Relaxed point defects in Li6CdGe3Te2S4Se4 (C2)

Each is one defect in a periodic cell, named by the atoms that it adds and removes. Nearby atoms may have rearranged, and its site needn't be the most stable one. Unless it was free, the lattice is the bulk crystal's, which may come from another functional.

One S vacancy (Cd3Ge9Li18S11Se12Te6, charge +2), loosely relaxed in r2SCAN:
59
Lattice="6.3292 -8.8372 0.0186 6.3292 8.8372 0.0186 -0.007 0 12.7928" pbc="T T T"
S 4.517 -4.251 0.646
S 4.566 1.513 0.566
S 10.87 -1.361 0.662
Li 2.828 3.129 1.035
Li 2.76 -2.658 1.132
Li 9.165 0.292 1.122
Te 7.012 -7.397 1.938
Te 6.897 -1.407 1.872
Te 7.018 4.343 1.917
Li 4.786 -5.842 2.327
Li 4.816 0.428 2.635
Li 5.109 6.238 2.56
Se 3.248 4.535 3.183
Se 3.187 -1.354 3.251
Se 9.482 1.481 3.333
Ge 8.173 -2.63 3.671
Ge 1.299 -0.172 3.909
Ge 7.633 2.759 3.924
S 5.823 1.566 4.441
S 5.875 7.424 4.483
Li 3.559 -2.905 5.101
Li 10.361 -0.026 5.121
Li 3.95 2.923 5.086
Se 2.025 1.314 5.622
Se 8.379 -1.614 5.7
Se 8.321 4.149 5.711
Cd 6.285 0.019 6.412
Cd 6.347 5.797 6.467
Cd 6.471 -6.416 7.013
Se 4.382 -1.699 7.101
Se 4.333 4.216 7.164
Se 10.543 1.195 7.29
Li 2.459 -0.14 7.725
Li 8.798 -3.094 7.794
Li 8.671 2.841 7.848
S 6.81 -4.324 8.329
S 6.751 1.518 8.421
S 6.786 7.45 8.386
Ge 4.986 -3.141 8.885
Ge 4.962 2.755 8.922
Ge 11.272 -0.283 9.005
Se 3.114 -4.328 9.523
Se 3.047 1.562 9.486
Se 9.397 -1.488 9.607
Li 7.699 -5.552 10.216
Li 7.738 0.29 10.234
Li 7.711 6.206 10.215
Te 5.625 -7.417 10.892
Te 5.653 -1.522 10.851
Te 5.655 4.371 10.892
Li 3.476 0.231 11.608
Li 9.864 -2.74 11.738
Li 9.836 3.232 11.691
S 8.088 -4.335 12.214
S 1.756 -1.384 12.181
S 8.139 1.571 12.186
Ge 6.306 -3.21 12.745
Ge 6.336 2.663 12.774
Ge 6.315 8.584 12.799

One S vacancy (Cd3Ge9Li18S11Se12Te6, charge -2), relaxed in r2SCAN:
59
Lattice="6.3292 -8.8372 0.0186 6.3292 8.8372 0.0186 -0.007 0 12.7928" pbc="T T T"
Ge 6.371 -3.152 0.077
Ge 6.361 8.581 0.054
S 4.551 1.608 0.611
S 10.902 -1.381 0.673
S 4.628 -4.325 0.784
Li 9.144 0.271 1.049
Li 2.838 -2.725 1.189
Li 2.832 3.259 1.198
Te 7.096 -1.409 1.807
Te 6.975 4.393 1.944
Te 7.062 -7.449 1.971
Li 5.008 0.257 2.547
Li 4.843 6.182 2.67
Li 5.014 -5.628 2.824
Se 9.488 1.522 3.24
Se 3.279 -1.452 3.326
Se 9.457 -4.324 3.356
Ge 7.63 2.739 3.914
Ge 7.393 -3.205 4.031
Ge 1.407 -0.202 3.978
S 5.844 1.518 4.449
S 5.906 7.42 4.45
Li 3.863 2.807 5.003
Li 4.021 -3.196 5.084
Li 10.305 -0.009 5.147
Cd 5.91 -5.547 5.687
Se 8.418 -1.614 5.683
Se 1.916 1.316 5.661
Se 8.307 4.19 5.67
Cd 6.419 -0.12 6.413
Cd 6.303 5.801 6.422
Se 4.317 -1.677 7.109
Se 4.291 4.196 7.136
Se 10.796 1.318 7.239
Li 2.328 -0.076 7.721
Li 8.669 -3.005 7.757
Li 8.815 2.794 7.785
S 6.729 -4.353 8.254
S 6.785 1.543 8.384
S 6.764 7.368 8.415
Ge 5.023 -3.121 8.871
Ge 11.265 -0.227 8.928
Ge 4.982 2.761 8.885
Se 3.11 1.551 9.543
Se 3.145 -4.336 9.557
Se 9.411 -1.481 9.634
Li 7.672 -5.533 10.124
Li 7.689 0.265 10.235
Li 7.736 6.183 10.242
Te 5.684 -7.46 10.921
Te 5.625 -1.544 10.912
Te 5.639 4.395 10.88
Li 3.524 0.25 11.68
Li 9.819 -2.733 11.765
Li 9.949 3.254 11.755
S 8.139 1.658 12.137
S 8.074 -4.371 12.194
S 1.807 -1.403 12.223
Ge 6.334 2.724 12.793

One S vacancy (Cd3Ge9Li18S11Se12Te6, charge -1, atomic moments summing to 0.5 μB), relaxed in r2SCAN:
59
Lattice="6.3292 -8.8372 0.0186 6.3292 8.8372 0.0186 -0.007 0 12.7928" pbc="T T T"
Ge 6.328 8.587 0.028
Ge 6.364 -3.158 0.074
S 4.558 1.585 0.606
S 4.601 -4.327 0.729
S 10.873 -1.373 0.65
Li 2.823 -2.715 1.175
Li 9.107 0.236 1.166
Li 2.845 3.243 1.155
Te 7.05 -7.423 1.94
Te 7.038 -1.523 1.939
Te 6.973 4.392 1.948
Li 5.017 0.283 2.556
Li 4.821 6.179 2.644
Li 5.039 -5.598 2.716
Se 9.459 -4.374 3.342
Se 3.258 -1.398 3.303
Se 9.561 1.584 3.289
Ge 1.362 -0.185 3.936
Ge 7.662 2.769 3.923
Ge 7.374 -3.381 4.057
S 5.894 1.523 4.448
S 5.885 7.422 4.433
Li 3.918 2.813 5.006
Li 3.918 -3.068 5.087
Li 10.238 -0.103 5.091
Se 8.335 -1.709 5.63
Se 1.928 1.327 5.645
Se 8.33 4.218 5.688
Cd 6.133 -5.706 6.003
Cd 6.417 -0.12 6.414
Cd 6.311 5.822 6.421
Se 4.315 -1.658 7.134
Se 4.312 4.206 7.137
Se 10.691 1.291 7.169
Li 2.361 -0.05 7.731
Li 8.702 -2.997 7.751
Li 8.769 2.828 7.8
S 6.743 -4.347 8.276
S 6.791 1.537 8.383
S 6.78 7.429 8.387
Ge 5.004 -3.113 8.888
Ge 11.295 -0.178 8.904
Ge 4.997 2.766 8.89
Se 3.117 1.563 9.538
Se 3.134 -4.331 9.563
Se 9.437 -1.415 9.579
Li 7.699 -5.542 10.145
Li 7.71 0.298 10.241
Li 7.727 6.212 10.226
Te 5.674 -7.418 10.89
Te 5.651 -1.533 10.906
Te 5.67 4.378 10.884
Li 9.84 -2.718 11.706
Li 3.523 0.245 11.668
Li 9.904 3.221 11.75
S 8.086 -4.342 12.183
S 1.781 -1.387 12.212
S 8.138 1.599 12.202
Ge 6.342 2.703 12.807

One Se vacancy (Cd3Ge9Li18S12Se11Te6, charge +2), loosely relaxed in r2SCAN:
59
Lattice="6.3292 -8.8372 0.0186 6.3292 8.8372 0.0186 -0.007 0 12.7928" pbc="T T T"
S 4.502 -4.313 0.597
S 10.853 -1.367 0.596
S 4.585 1.446 0.565
Li 2.704 2.836 0.77
Li 9.299 0.4 1.145
Li 2.736 -2.715 1.159
Te 6.938 -7.408 1.947
Te 7.09 -1.498 1.87
Te 6.919 4.315 1.978
Li 4.899 -5.555 2.542
Li 5.224 6.395 2.51
Li 4.926 0.311 2.596
Se 3.213 -1.391 3.277
Se 9.585 1.587 3.32
Ge 1.339 -0.174 3.9
Ge 7.684 2.745 3.956
Ge 7.094 -2.69 4.069
S 5.872 -4.395 4.436
S 5.934 1.436 4.441
S 5.89 7.44 4.501
Li 3.808 -3.077 5.045
Li 10.294 -0.051 5.046
Li 4.113 2.637 5.283
Se 1.994 1.352 5.595
Se 8.329 -1.683 5.691
Se 8.31 4.186 5.713
Cd 6.376 5.828 6.488
Cd 6.32 -6.027 6.566
Cd 6.275 -0.001 6.557
Se 4.327 -1.692 7.116
Se 10.618 1.256 7.17
Se 4.335 4.246 7.153
Li 2.424 -0.061 7.709
Li 8.726 -3.099 7.827
Li 8.744 2.849 7.812
S 6.777 -4.347 8.402
S 6.823 7.476 8.388
S 6.797 1.581 8.45
Ge 4.975 -3.125 8.897
Ge 11.33 -0.187 8.912
Ge 4.982 2.789 8.931
Se 3.095 -4.313 9.521
Se 9.448 -1.399 9.514
Se 3.101 1.568 9.514
Li 7.722 -5.574 10.238
Li 7.762 0.304 10.239
Li 7.715 6.224 10.225
Te 5.653 -7.397 10.875
Te 5.683 -1.52 10.865
Te 5.66 4.375 10.913
Li 9.852 -2.687 11.636
Li 3.527 0.169 11.585
Li 9.823 3.189 11.644
S 8.114 -4.291 12.228
S 1.77 -1.387 12.2
S 8.12 1.55 12.218
Ge 6.268 -3.234 12.751
Ge 6.321 2.655 12.792
Ge 6.319 8.584 12.772

One Se vacancy (Cd3Ge9Li18S12Se11Te6, charge -2), loosely relaxed in r2SCAN:
59
Lattice="6.3292 -8.8372 0.0186 6.3292 8.8372 0.0186 -0.007 0 12.7928" pbc="T T T"
Ge 6.335 8.624 0.03
Ge 6.362 -3.132 0.068
Ge 6.342 2.713 0.077
S 4.58 -4.311 0.642
S 10.865 -1.306 0.694
S 4.596 1.458 0.654
Li 2.754 2.903 0.736
Li 2.77 -2.73 1.158
Li 9.061 0.266 1.278
Te 6.974 -7.352 1.957
Te 7.092 -1.629 2.01
Te 6.956 4.341 2.08
Li 5.106 0.187 2.587
Li 5.103 6.296 2.594
Li 4.929 -5.485 2.697
Se 3.227 -1.396 3.282
Se 9.565 1.632 3.382
Ge 1.358 -0.16 3.897
Ge 7.99 -3.485 3.979
Ge 7.677 2.813 4.078
S 5.907 1.499 4.442
S 5.89 -4.358 4.535
S 5.874 7.508 4.452
Li 3.924 2.712 4.757
Li 3.94 -3.066 5.106
Li 10.226 -0.066 5.123
Se 8.288 -1.59 5.538
Se 2.017 1.293 5.625
Se 8.314 4.245 5.864
Cd 6.312 -5.941 6.448
Se 3.971 4.404 6.417
Cd 6.161 5.763 6.384
Cd 6.338 -0.105 6.465
Se 4.265 -1.667 7.186
Se 10.668 1.275 7.233
Li 8.699 -2.919 7.612
Li 2.34 -0.092 7.793
Li 8.667 2.768 7.899
S 6.78 -4.286 8.396
S 6.748 1.458 8.367
S 6.741 7.354 8.382
Ge 4.913 3 8.628
Ge 4.968 -3.101 8.93
Ge 11.311 -0.23 8.944
Se 3.028 1.619 9.425
Se 3.109 -4.331 9.604
Se 9.446 -1.442 9.589
Li 7.706 -5.56 10.201
Li 7.711 0.356 10.233
Li 7.626 6.153 10.317
Te 5.632 -7.413 10.902
Te 5.667 -1.498 10.911
Te 5.679 4.307 11.031
Li 3.548 0.328 11.513
Li 9.975 -2.734 11.72
Li 9.835 3.197 11.748
S 8.13 -4.275 12.183
S 1.802 -1.31 12.214
S 8.136 1.569 12.284

One Se vacancy (Cd3Ge9Li18S12Se11Te6, charge +1, atomic moments summing to 0.6 μB), loosely relaxed in r2SCAN:
59
Lattice="6.3292 -8.8372 0.0186 6.3292 8.8372 0.0186 -0.007 0 12.7928" pbc="T T T"
S 4.535 -4.297 0.578
S 10.877 -1.345 0.61
S 4.584 1.492 0.587
Li 2.693 2.876 0.779
Li 9.234 0.38 1.116
Li 2.776 -2.714 1.175
Te 7.226 -1.591 1.842
Te 6.953 -7.423 1.965
Te 6.914 4.335 1.98
Li 4.86 -5.541 2.544
Li 5.079 0.189 2.511
Li 5.147 6.38 2.547
Se 3.243 -1.412 3.314
Se 9.548 1.575 3.297
Ge 1.364 -0.181 3.92
Ge 7.643 2.721 3.947
Ge 6.579 -2.389 4.26
S 5.883 -4.488 4.394
S 5.915 1.403 4.433
S 5.891 7.451 4.502
Li 3.838 -3.215 5.046
Li 10.24 -0.062 5.054
Li 4.097 2.602 5.292
Se 1.982 1.33 5.633
Se 8.367 -1.714 5.669
Se 8.259 4.163 5.717
Cd 6.283 -5.967 6.478
Cd 6.33 5.825 6.486
Cd 6.454 -0.04 6.556
Se 4.381 -1.687 7.069
Se 10.63 1.259 7.178
Se 4.296 4.239 7.163
Li 2.447 -0.096 7.705
Li 8.686 -3.035 7.808
Li 8.755 2.846 7.817
S 6.773 -4.354 8.387
S 6.819 7.463 8.393
S 6.803 1.593 8.454
Ge 4.989 -3.102 8.87
Ge 11.341 -0.171 8.927
Ge 4.977 2.786 8.929
Se 3.097 -4.284 9.5
Se 3.117 1.538 9.52
Se 9.474 -1.395 9.555
Li 7.719 -5.597 10.19
Li 7.766 0.31 10.245
Li 7.712 6.228 10.241
Te 5.671 -7.402 10.887
Te 5.698 -1.517 10.854
Te 5.646 4.392 10.909
Li 3.568 0.172 11.611
Li 9.854 3.238 11.627
Li 9.856 -2.69 11.677
S 8.124 -4.323 12.156
S 1.79 -1.379 12.216
S 8.138 1.617 12.188
Ge 6.327 -3.209 12.773
Ge 6.324 2.683 12.788
Ge 6.343 8.606 12.789

One Te vacancy (Cd3Ge9Li18S12Se12Te5, charge +2), loosely relaxed in r2SCAN:
59
Lattice="6.3292 -8.8372 0.0186 6.3292 8.8372 0.0186 -0.007 0 12.7928" pbc="T T T"
Ge 6.299 -3.189 0.03
S 4.52 -4.34 0.601
S 4.505 1.565 0.621
S 10.881 -1.293 0.665
Li 2.73 -2.814 1.15
Li 2.961 3.364 1.121
Li 9.019 0.296 1.16
Te 6.987 4.329 1.933
Te 6.959 -1.52 1.957
Li 4.867 -5.465 2.619
Li 5.001 0.404 2.619
Li 5.049 6.175 2.605
Se 3.195 -1.306 3.226
Se 9.597 1.548 3.262
Se 3.265 4.547 3.288
Ge 7.695 -3.111 3.934
Ge 7.72 2.757 3.926
S 5.931 -4.392 4.43
Ge 1.481 -0.436 4.401
S 5.945 1.538 4.473
S 5.897 7.42 4.522
Li 4.03 -3.04 5.029
Li 10.21 -0.103 5.038
Li 4.038 2.881 5.013
Se 8.397 4.254 5.635
Se 8.346 -1.677 5.692
Se 2.019 1.349 5.704
Cd 6.221 -5.932 6.462
Cd 6.352 -0.087 6.453
Cd 6.332 5.674 6.514
Se 4.318 -1.675 7.145
Se 10.58 1.263 7.102
Se 4.27 4.199 7.155
Li 8.694 -3.051 7.784
Li 2.442 -0.105 7.826
Li 8.7 2.881 7.759
S 6.758 -4.359 8.403
S 6.779 1.57 8.38
S 6.78 7.437 8.352
Ge 11.271 -0.212 8.8
Ge 4.975 -3.119 8.914
Ge 4.98 2.766 8.903
Se 9.436 -1.401 9.547
Se 3.092 1.578 9.532
Se 9.436 4.487 9.547
Li 7.77 -5.523 10.225
Li 7.704 0.318 10.193
Li 7.727 6.176 10.191
Te 5.618 -7.375 10.772
Te 5.658 -1.513 10.894
Te 5.633 4.382 10.905
Li 3.576 0.301 11.606
Li 9.769 -2.728 11.689
Li 9.766 3.201 11.697
S 8.063 -4.346 12.245
S 1.772 -1.299 12.212
S 8.06 1.552 12.184
Ge 6.145 8.358 12.307
Ge 6.289 2.676 12.797

One Te vacancy (Cd3Ge9Li18S12Se12Te5, charge -2), relaxed in r2SCAN:
59
Lattice="6.3292 -8.8372 0.0186 6.3292 8.8372 0.0186 -0.007 0 12.7928" pbc="T T T"
Ge 6.345 2.707 0.042
Ge 0.14 0.012 0.368
S 4.584 -4.382 0.598
S 4.559 1.556 0.634
S 10.952 -1.379 0.652
Li 9.198 0.159 1.105
Li 2.869 3.253 1.076
Li 2.888 -2.618 1.179
Te 6.988 -1.535 1.921
Te 7.007 4.401 1.95
Li 4.968 -5.616 2.595
Li 4.892 0.259 2.628
Li 4.843 6.233 2.619
Se 9.544 1.508 3.249
Se 9.475 -4.405 3.292
Se 3.127 -1.316 3.308
Ge 1.117 0.067 3.635
Ge 7.61 -3.163 3.911
Ge 7.688 2.768 3.907
S 5.828 -4.381 4.449
S 5.883 1.548 4.426
S 5.832 7.347 4.447
Li 3.871 -2.988 4.978
Li 10.277 -0.182 5.025
Li 3.869 2.801 5.102
Se 8.289 -1.695 5.648
Se 2.027 1.241 5.716
Se 8.353 4.191 5.677
Cd 6.413 -6.046 6.419
Cd 6.294 -0.071 6.396
Cd 6.327 5.85 6.371
Se 4.29 -1.658 7.143
Se 10.627 1.262 7.074
Se 4.345 4.204 7.176
Li 8.743 -3.049 7.766
Li 2.35 -0.068 7.789
Li 8.757 2.826 7.778
S 6.773 -4.33 8.347
S 6.782 1.524 8.387
S 6.763 7.412 8.388
Ge 4.973 -3.127 8.872
Ge 11.327 -0.122 8.892
Ge 4.989 2.758 8.932
Se 3.072 -4.294 9.52
Se 9.439 -1.38 9.5
Se 3.129 1.544 9.611
Li 7.618 -5.633 10.195
Li 7.733 0.298 10.226
Li 7.722 6.321 10.311
Te 5.659 -7.451 10.843
Te 5.668 -1.538 10.885
Te 5.686 4.377 10.903
Li 9.927 3.13 11.597
Li 9.896 -2.606 11.704
Li 3.497 0.157 11.721
S 8.132 -4.325 12.156
S 8.111 1.567 12.213
S 1.775 -1.372 12.291
Ge 6.342 -3.226 12.792

One Te vacancy (Cd3Ge9Li18S12Se12Te5, charge -1, atomic moments summing to 0.7 μB), relaxed in r2SCAN:
59
Lattice="6.3292 -8.8372 0.0186 6.3292 8.8372 0.0186 -0.007 0 12.7928" pbc="T T T"
Ge 6.349 2.694 0.022
Ge 0.122 -0.113 0.421
S 4.601 -4.395 0.578
S 4.552 1.563 0.609
S 10.926 -1.398 0.701
Li 2.893 -2.705 1.142
Li 9.179 0.184 1.146
Li 2.931 3.316 1.055
Te 6.985 -1.529 1.918
Te 7.004 4.384 1.939
Li 4.922 -5.562 2.608
Li 4.907 0.288 2.6
Li 4.849 6.172 2.64
Se 3.149 -1.354 3.24
Se 9.466 -4.406 3.298
Se 9.554 1.521 3.288
Ge 1.146 -0.093 3.587
Ge 7.616 -3.145 3.914
Ge 7.68 2.769 3.914
S 5.817 -4.345 4.445
S 5.882 1.539 4.427
S 5.824 7.364 4.432
Li 3.867 -2.991 5.002
Li 10.269 -0.144 5.085
Li 3.871 2.795 5.074
Se 1.929 1.248 5.539
Se 8.307 -1.696 5.663
Se 8.341 4.211 5.675
Cd 6.345 -6.015 6.392
Cd 6.317 -0.074 6.402
Cd 6.333 5.855 6.407
Se 4.297 -1.65 7.133
Se 10.641 1.267 7.186
Se 4.335 4.211 7.151
Li 2.346 -0.049 7.685
Li 8.736 -3.049 7.789
Li 8.744 2.853 7.792
S 6.759 -4.346 8.347
S 6.785 1.537 8.38
S 6.79 7.439 8.399
Ge 4.971 -3.119 8.871
Ge 4.988 2.764 8.908
Ge 11.35 -0.137 8.985
Se 3.071 -4.281 9.529
Se 9.455 -1.387 9.549
Se 3.112 1.546 9.534
Li 7.647 -5.621 10.196
Li 7.732 0.306 10.222
Li 7.728 6.324 10.318
Te 5.667 -1.524 10.877
Te 5.688 4.374 10.893
Te 5.699 -7.438 10.966
Li 9.906 3.135 11.604
Li 9.906 -2.633 11.708
Li 3.497 0.201 11.678
S 8.143 -4.314 12.147
S 8.121 1.554 12.218
S 1.79 -1.355 12.321
Ge 6.35 -3.22 12.783

One Li vacancy (Cd3Ge9Li17S12Se12Te6, charge -1), loosely relaxed in r2SCAN:
59
Lattice="6.3292 -8.8372 0.0186 6.3292 8.8372 0.0186 -0.007 0 12.7928" pbc="T T T"
Ge 6.326 -3.243 0.027
Ge 6.304 2.703 0.052
Ge 6.335 8.607 0.07
S 10.87 -1.389 0.613
S 4.511 1.573 0.628
S 4.626 -4.397 0.686
Li 2.858 -2.779 1.155
Li 9.172 0.285 1.229
Li 2.692 3.148 1.198
Te 7.015 -1.525 1.928
Te 6.791 -7.379 2.011
Te 6.968 4.384 1.956
Li 4.959 0.297 2.595
Li 4.925 6.227 2.6
Se 9.556 -4.316 3.299
Se 3.184 -1.356 3.253
Se 9.619 1.692 3.292
Ge 7.638 -3.148 3.926
Ge 1.302 -0.143 3.882
Ge 7.686 2.755 3.934
S 5.883 -4.416 4.32
S 5.867 1.538 4.448
S 5.861 7.433 4.46
Li 3.947 -3.108 4.951
Li 10.229 -0.057 4.999
Li 3.918 2.851 5.036
Se 8.334 -1.665 5.662
Se 2.001 1.277 5.657
Se 8.319 4.238 5.69
Cd 6.308 -5.923 6.327
Cd 6.317 -0.09 6.396
Cd 6.326 5.828 6.409
Se 4.314 -1.714 7.11
Se 10.662 1.284 7.156
Se 4.315 4.223 7.157
Li 2.411 -0.104 7.738
Li 8.72 -3.02 7.774
Li 8.741 2.867 7.785
S 6.779 -4.355 8.358
S 6.785 1.54 8.373
S 6.79 7.436 8.396
Ge 4.998 -3.12 8.898
Ge 11.335 -0.151 8.917
Ge 5 2.771 8.903
Se 9.45 -1.363 9.544
Se 3.123 1.551 9.526
Se 3.119 -4.322 9.562
Li 7.715 -5.575 10.219
Li 7.716 0.331 10.239
Li 7.726 6.235 10.265
Te 5.674 -7.415 10.903
Te 5.678 -1.528 10.889
Te 5.669 4.37 10.899
Li 9.844 -2.698 11.671
Li 3.538 0.232 11.663
Li 9.864 3.21 11.746
S 8.133 -4.327 12.2
S 1.79 -1.358 12.247
S 8.081 1.572 12.241

One Cd vacancy (Cd2Ge9Li18S12Se12Te6, charge -1, atomic moments summing to 0.6 μB), relaxed in r2SCAN:
59
Lattice="6.3292 -8.8372 0.0186 6.3292 8.8372 0.0186 -0.007 0 12.7928" pbc="T T T"
Ge 6.329 2.715 0.019
S 4.553 -4.297 0.621
S 10.848 -1.392 0.56
S 4.536 1.6 0.63
Li 9.132 0.255 1.14
Li 2.845 -2.666 1.249
Li 2.741 3.195 1.161
Te 7.007 -1.477 1.926
Te 6.983 4.385 1.941
Te 6.905 -7.441 1.97
Li 4.851 6.129 2.505
Li 4.942 0.332 2.608
Li 4.91 -5.48 2.683
Se 9.48 -4.353 3.314
Se 9.486 1.573 3.285
Se 3.182 -1.301 3.404
Ge 7.578 -3.134 3.939
Ge 7.602 2.768 3.942
Ge 1.193 -0.221 3.973
S 5.789 7.273 4.386
S 5.893 -4.347 4.507
S 5.788 1.575 4.484
Li 4.007 -3.044 5.097
Li 10.284 -0.098 5.052
Li 3.684 2.81 5.117
Se 8.339 -1.626 5.639
Se 8.35 4.211 5.663
Se 1.464 1.264 5.783
Cd 6.324 -0.092 6.413
Cd 6.325 5.758 6.414
Se 11.191 1.267 7.042
Se 4.31 -1.63 7.184
Se 4.299 4.21 7.16
Li 8.643 -3.042 7.725
Li 8.967 2.809 7.705
Li 2.367 -0.103 7.774
S 6.76 -4.348 8.316
S 6.861 1.576 8.34
S 6.861 7.272 8.441
Ge 5.073 -3.137 8.883
Ge 11.458 -0.219 8.851
Ge 5.046 2.769 8.882
Se 9.467 -1.298 9.417
Se 3.171 -4.355 9.509
Se 3.163 1.572 9.537
Li 7.74 -5.482 10.139
Li 7.706 0.333 10.214
Li 7.798 6.124 10.32
Te 5.745 -7.44 10.856
Te 5.641 -1.48 10.897
Te 5.665 4.382 10.889
Li 9.803 -2.665 11.57
Li 3.519 0.257 11.681
Li 9.907 3.193 11.663
S 8.096 -4.297 12.201
S 8.111 1.599 12.192
S 1.808 -1.391 12.259
Ge 6.322 -3.147 12.81
Ge 6.325 8.575 12.809

One Ge vacancy (Cd3Ge8Li18S12Se12Te6, charge -4), loosely relaxed in r2SCAN:
59
Lattice="6.3292 -8.8372 0.0186 6.3292 8.8372 0.0186 -0.007 0 12.7928" pbc="T T T"
Ge 6.361 8.648 0.071
Ge 6.424 -3.136 0.195
S 4.585 -4.343 0.552
S 4.595 1.573 0.626
S 10.9 -1.32 0.665
Li 2.932 -2.691 1.128
Li 8.894 0.092 1.201
Li 3.005 3.385 1.399
Te 7.119 4.387 1.864
Te 7.026 -7.3 1.962
Te 7.106 -1.76 2.174
Li 5.184 0.171 2.53
Li 4.797 -5.555 2.639
Li 4.982 6.133 2.58
Se 9.448 1.516 3.239
Se 3.229 -1.352 3.27
Se 3.499 4.543 3.457
Ge 1.355 -0.122 3.924
Ge 7.599 2.745 3.908
S 5.668 -4.468 4.403
S 5.857 1.497 4.449
S 5.835 7.537 4.364
Li 3.911 2.773 4.926
Li 3.969 -3.111 5.05
Li 10.135 -0.064 5.129
Se 8.379 -1.676 5.552
Se 1.987 1.268 5.725
Se 8.209 4.254 5.654
Cd 6.222 -5.862 6.244
Cd 6.074 5.769 6.191
Cd 6.586 -0.145 6.403
Se 4.32 -1.61 7.137
Se 4.189 4.149 7.116
Se 10.662 1.293 7.256
Li 8.609 -2.932 7.608
Li 2.358 -0.133 7.787
Li 8.696 2.889 7.756
S 6.698 7.348 8.314
S 6.749 -4.34 8.389
S 6.748 1.585 8.391
Ge 4.997 -3.058 8.875
Ge 11.276 -0.231 8.933
Ge 4.951 2.799 8.894
Se 3.1 -4.292 9.512
Se 9.427 -1.461 9.627
Se 3.078 1.57 9.574
Li 7.717 -5.487 10.246
Li 7.651 0.271 10.196
Li 7.681 6.218 10.215
Te 5.699 -7.418 10.868
Te 5.68 -1.556 10.913
Te 5.646 4.389 10.92
Li 9.892 3.206 11.642
Li 3.597 0.235 11.669
Li 9.837 -2.729 11.801
S 1.792 -1.355 12.192
S 8.137 1.569 12.155
S 8.137 -4.366 12.277
Ge 6.362 2.695 12.806

One Ge vacancy (Cd3Ge8Li18S12Se12Te6, charge -3, atomic moments summing to 0.6 μB), loosely relaxed in r2SCAN:
59
Lattice="6.3292 -8.8372 0.0186 6.3292 8.8372 0.0186 -0.007 0 12.7928" pbc="T T T"
Ge 6.36 8.636 0.062
Ge 6.471 -3.161 0.258
S 4.593 -4.331 0.593
S 10.886 -1.326 0.623
S 4.651 1.458 0.649
Li 2.895 -2.714 1.135
Li 2.902 3.175 1.11
Li 8.904 0.049 1.247
Te 7.021 4.393 1.891
Te 6.979 -7.332 1.97
Te 7.297 -1.984 2.407
Li 5.228 0.122 2.633
Li 4.949 6.254 2.577
Li 4.775 -5.53 2.672
Se 9.584 -4.22 3.061
Se 9.41 1.545 3.245
Se 3.248 -1.395 3.282
Ge 1.378 -0.144 3.908
Ge 7.577 2.774 3.931
S 5.732 -4.511 4.437
S 5.865 7.514 4.431
S 5.745 1.635 4.462
Li 3.721 3.015 4.88
Li 4.031 -3.139 5.071
Li 10.171 -0.02 5.114
Se 8.337 -1.581 5.478
Se 2.003 1.276 5.69
Se 8.248 4.261 5.666
Cd 6.185 -5.914 6.29
Cd 6.486 -0.092 6.345
Cd 6.228 5.844 6.359
Se 4.224 4.252 7.149
Se 4.33 -1.619 7.159
Se 10.646 1.268 7.268
Li 8.574 -2.881 7.566
Li 2.395 -0.1 7.768
Li 8.725 2.899 7.77
S 6.766 -4.316 8.358
S 6.767 1.589 8.365
S 6.755 7.407 8.388
Ge 5.023 -3.056 8.912
Ge 4.974 2.799 8.868
Ge 11.276 -0.224 8.967
Se 3.125 -4.296 9.532
Se 3.107 1.581 9.548
Se 9.427 -1.469 9.612
Li 7.698 -5.517 10.166
Li 7.67 0.276 10.206
Li 7.71 6.204 10.245
Te 5.704 -7.413 10.88
Te 5.653 4.361 10.913
Te 5.714 -1.561 10.964
Li 3.613 0.198 11.641
Li 9.91 3.208 11.681
Li 9.817 -2.777 11.78
S 8.095 -4.414 12.183
S 1.8 -1.357 12.201
S 8.161 1.545 12.195
Ge 6.367 2.651 12.804

One interstitial S atom (Cd3Ge9Li18S13Se12Te6, charge -2), relaxed in r2SCAN:
61
Lattice="6.3292 -8.8372 0.0186 6.3292 8.8372 0.0186 -0.007 0 12.7928" pbc="T T T"
Ge 6.289 2.973 0.043
S 5.49 6.793 0.239
S 4.477 -4.519 0.508
S 4.549 1.767 0.624
Li 2.899 -2.754 1.017
S 9.02 -1.538 1.244
Li 9.012 0.738 1.239
Li 2.635 3.162 1.201
Te 7.017 -7.58 1.934
Te 6.684 -1.644 2.055
Te 6.911 4.556 2.06
Li 4.986 -5.622 2.568
Li 10.795 -2.464 2.553
Li 4.778 0.584 2.646
Se 3.933 -1.692 2.996
Se 9.401 -4.445 3.39
Se 9.529 1.666 3.448
Ge 1.421 -0.613 3.904
Ge 7.622 2.884 3.964
Ge 7.539 -3.25 4.065
S 5.576 7.337 4.43
S 5.851 1.603 4.494
S 5.805 -4.54 4.558
Li 3.943 -3.109 5.008
Li 10.115 -0.153 5.103
Li 3.815 2.78 5.163
Se 2.015 1.12 5.665
Se 8.25 4.331 5.738
Se 8.22 -1.73 5.771
Cd 6.134 5.863 6.348
Cd 6.404 -6.182 6.449
Cd 6.244 -0.077 6.399
Se 4.265 -1.699 7.127
Se 10.611 1.204 7.214
Se 4.251 4.207 7.175
Li 8.705 2.836 7.726
Li 2.359 -0.108 7.797
Li 8.694 -3.066 7.877
S 6.749 -4.422 8.351
S 6.78 1.514 8.365
S 6.748 7.376 8.386
Ge 4.982 -3.161 8.843
Ge 5.012 2.787 8.922
Ge 11.305 -0.238 8.963
Se 3.145 1.546 9.541
Se 9.423 4.479 9.501
Se 9.403 -1.397 9.639
Li 7.662 -5.657 10.201
Li 7.722 0.371 10.252
Li 7.775 6.233 10.261
Te 5.757 -1.606 10.837
Te 5.575 4.515 10.83
Te 5.69 -7.524 10.931
Li 9.871 3.116 11.53
Li 3.893 0.426 11.601
Li 9.603 -2.526 11.963
S 2.321 -1.226 11.989
S 8.031 -4.422 12.195
S 8 1.766 12.176
Ge 0.447 -0.344 12.691
Ge 6.228 -3.332 12.777
